Relaxed structures: Fm-3m Cu(100) on P6/mmm Li3N(10-10)

9 cells of Cu(100) on 4 of Li3N(10-10), with [01-1] along [1-210]; the film is strained by +1.8% and −4.6% in the plane and +1.8% along its normal. The learned potential PET-MAD placed the film on the substrate, for up to three pairs of terminations. DFT then relaxed up to 6 Å on each side of the interface, with the rest of the substrate held and the rest of the film rigid, and the same atoms of each slab alone.

The interface (Cu63Li96N32), relaxed in r2SCAN+rVV10:
191
Lattice="7.2212 0 0 0 7.7063 0 0 0 50.4" pbc="T T F"
Li 0.003 1.922 7.081
Li 3.613 1.922 7.081
Li 0.003 5.775 7.081
Li 3.613 5.775 7.081
Li 1.809 -0.001 8.081
Li 5.42 -0.001 8.081
N 1.805 1.925 8.134
N 5.415 1.925 8.134
Li 1.809 3.852 8.081
Li 5.42 3.852 8.081
N 1.805 5.778 8.134
N 5.415 5.778 8.134
Li 3.607 1.924 9.17
Li 7.218 1.924 9.17
Li 3.607 5.777 9.17
Li 7.218 5.777 9.17
Li 1.799 1.928 10.193
Li 5.41 1.928 10.193
Li 1.799 5.781 10.193
Li 5.41 5.781 10.193
Li 0.001 0.002 11.234
Li 3.611 0.002 11.234
N -0.001 1.928 11.233
N 3.61 1.928 11.233
Li 0.001 3.855 11.234
Li 3.611 3.855 11.234
N -0.001 5.781 11.233
N 3.61 5.781 11.233
Li 1.805 1.927 12.259
Li 5.416 1.927 12.259
Li 1.805 5.78 12.259
Li 5.416 5.78 12.259
Li 0 1.927 13.301
Li 3.611 1.927 13.301
Li 0 5.78 13.301
Li 3.611 5.78 13.301
Li 1.805 0 14.343
Li 5.416 0 14.343
N 1.805 1.927 14.343
N 5.416 1.927 14.343
Li 1.805 3.853 14.343
Li 5.416 3.853 14.343
N 1.805 5.78 14.343
N 5.416 5.78 14.343
Li 0 1.927 15.386
Li 3.611 1.927 15.386
Li 0 5.78 15.386
Li 3.611 5.78 15.386
Li 1.805 1.927 16.428
Li 5.416 1.927 16.428
Li 1.805 5.78 16.428
Li 5.416 5.78 16.428
Li 0 0 17.47
Li 3.611 0 17.47
N 0 1.927 17.47
N 3.611 1.927 17.47
Li 0 3.853 17.47
Li 3.611 3.853 17.47
N 0 5.78 17.47
N 3.611 5.78 17.47
Li 1.805 1.927 18.513
Li 5.416 1.927 18.513
Li 1.805 5.78 18.513
Li 5.416 5.78 18.513
Li 0 1.927 19.555
Li 3.611 1.927 19.555
Li 0 5.78 19.555
Li 3.611 5.78 19.555
Li 1.805 0 20.597
Li 5.416 0 20.597
N 1.805 1.927 20.597
N 5.416 1.927 20.597
Li 1.805 3.853 20.597
Li 5.416 3.853 20.597
N 1.805 5.78 20.597
N 5.416 5.78 20.597
Li 0 1.927 21.639
Li 3.611 1.927 21.639
Li 0 5.78 21.639
Li 3.611 5.78 21.639
Li 1.805 1.927 22.682
Li 5.416 1.927 22.682
Li 1.805 5.78 22.682
Li 5.416 5.78 22.682
Li 0 0 23.724
Li 3.611 0 23.724
N 0 1.927 23.724
N 3.611 1.927 23.724
Li 0 3.853 23.724
Li 3.611 3.853 23.724
N 0 5.78 23.724
N 3.611 5.78 23.724
Li 1.805 1.927 24.766
Li 5.416 1.927 24.766
Li 1.805 5.78 24.766
Li 5.416 5.78 24.766
Li 0 1.927 25.809
Li 3.611 1.927 25.809
Li 0 5.78 25.809
Li 3.611 5.78 25.809
Li 5.415 0.021 26.731
Li 1.805 3.883 26.717
Li 5.416 3.891 26.718
N 5.415 5.802 26.739
Li 1.806 0.004 26.847
N 1.805 1.981 26.802
N 5.416 1.976 26.796
N 1.805 5.783 26.834
Li 3.631 2.221 27.854
Li 7.2 2.221 27.854
Li 3.978 5.789 28.07
Li 6.851 5.791 28.069
Li 1.802 5.493 28.739
Li 5.415 1.582 28.75
Li 1.805 1.739 28.761
N 0 1.791 29.812
N 3.611 1.79 29.811
Li 5.418 4.436 29.872
N 3.652 5.592 30.095
N 7.183 5.593 30.093
Li 0.182 7.607 30.062
Li 3.43 7.606 30.062
Li 0.35 3.645 30.372
Li 3.264 3.644 30.373
Li 5.417 6.511 30.398
Li 5.416 1.741 30.807
Li 1.805 1.612 30.87
Li 1.808 5.881 30.868
Cu 4.055 5.461 32.134
Cu 6.782 5.465 32.133
Cu 4.186 0.245 32.629
Cu 6.651 0.247 32.628
Cu 4.166 2.778 32.66
Cu 6.672 2.78 32.659
Cu 1.807 7.594 32.815
Cu 1.807 4.89 32.903
Cu 1.808 2.481 32.96
Cu 5.419 4.217 34.188
Cu 5.419 6.612 34.277
Cu 5.419 1.507 34.414
Cu 0.548 6.341 34.437
Cu 3.067 6.341 34.436
Cu 0.574 1.229 34.553
Cu 3.042 1.229 34.553
Cu 0.537 3.808 34.578
Cu 3.079 3.809 34.578
Cu 1.808 2.532 36.308
Cu 4.237 2.59 36.308
Cu 6.6 2.589 36.308
Cu 1.808 5.118 36.284
Cu 4.24 5.167 36.268
Cu 6.598 5.167 36.268
Cu 1.808 7.635 36.275
Cu 4.234 7.703 36.267
Cu 6.603 7.703 36.267
Cu 0.605 1.281 38.11
Cu 3.012 1.281 38.11
Cu 5.419 1.281 38.11
Cu 0.605 3.849 38.11
Cu 3.012 3.849 38.11
Cu 5.419 3.849 38.11
Cu 0.605 6.418 38.11
Cu 3.012 6.418 38.11
Cu 5.419 6.418 38.11
Cu 1.809 2.566 39.898
Cu 4.216 2.566 39.898
Cu 6.623 2.566 39.898
Cu 1.809 5.135 39.898
Cu 4.216 5.135 39.898
Cu 6.623 5.135 39.898
Cu 1.809 7.703 39.898
Cu 4.216 7.703 39.898
Cu 6.623 7.703 39.898
Cu 0.604 1.28 41.704
Cu 3.011 1.28 41.704
Cu 5.419 1.28 41.704
Cu 0.604 3.849 41.704
Cu 3.011 3.849 41.704
Cu 5.419 3.849 41.704
Cu 0.604 6.417 41.704
Cu 3.011 6.417 41.704
Cu 5.419 6.417 41.704
Cu 1.809 2.564 43.456
Cu 4.216 2.564 43.456
Cu 6.624 2.564 43.456
Cu 1.809 5.133 43.456
Cu 4.216 5.133 43.456
Cu 6.624 5.133 43.456
Cu 1.809 7.702 43.456
Cu 4.216 7.702 43.456
Cu 6.624 7.702 43.456

The strained slab of Fm-3m Cu(100) alone (Cu63), relaxed in r2SCAN+rVV10:
63
Lattice="7.2212 0 0 0 7.7063 0 0 0 24" pbc="T T F"
Cu 1.81 0.001 6.596
Cu 4.217 0.005 6.596
Cu 6.624 0.005 6.596
Cu 1.81 2.569 6.596
Cu 4.217 2.574 6.596
Cu 6.624 2.574 6.596
Cu 1.81 5.138 6.596
Cu 4.217 5.143 6.596
Cu 6.624 5.143 6.596
Cu 0.606 1.288 8.36
Cu 3.013 1.288 8.36
Cu 5.42 1.288 8.36
Cu 0.606 3.856 8.36
Cu 3.013 3.856 8.36
Cu 5.42 3.857 8.36
Cu 0.606 6.425 8.36
Cu 3.013 6.425 8.36
Cu 5.42 6.426 8.36
Cu 1.81 0.004 10.174
Cu 4.217 0.003 10.174
Cu 6.624 0.003 10.174
Cu 1.81 2.573 10.174
Cu 4.217 2.572 10.174
Cu 6.624 2.572 10.174
Cu 1.81 5.141 10.174
Cu 4.217 5.141 10.174
Cu 6.624 5.141 10.174
Cu 0.606 1.288 12.001
Cu 3.013 1.288 12.001
Cu 5.42 1.288 12.001
Cu 0.606 3.856 12.001
Cu 3.013 3.856 12.001
Cu 5.42 3.856 12.001
Cu 0.606 6.425 12.001
Cu 3.013 6.425 12.001
Cu 5.42 6.425 12.001
Cu 1.81 0.004 13.789
Cu 4.217 0.004 13.789
Cu 6.624 0.004 13.789
Cu 1.81 2.573 13.789
Cu 4.217 2.573 13.789
Cu 6.624 2.573 13.789
Cu 1.81 5.141 13.789
Cu 4.217 5.141 13.789
Cu 6.624 5.141 13.789
Cu 0.606 1.287 15.595
Cu 3.013 1.287 15.595
Cu 5.42 1.287 15.595
Cu 0.606 3.856 15.595
Cu 3.013 3.856 15.595
Cu 5.42 3.856 15.595
Cu 0.606 6.424 15.595
Cu 3.013 6.424 15.595
Cu 5.42 6.424 15.595
Cu 1.811 0.003 17.347
Cu 4.218 0.003 17.347
Cu 6.625 0.003 17.347
Cu 1.811 2.571 17.347
Cu 4.218 2.571 17.347
Cu 6.625 2.571 17.347
Cu 1.811 5.14 17.347
Cu 4.218 5.14 17.347
Cu 6.625 5.14 17.347
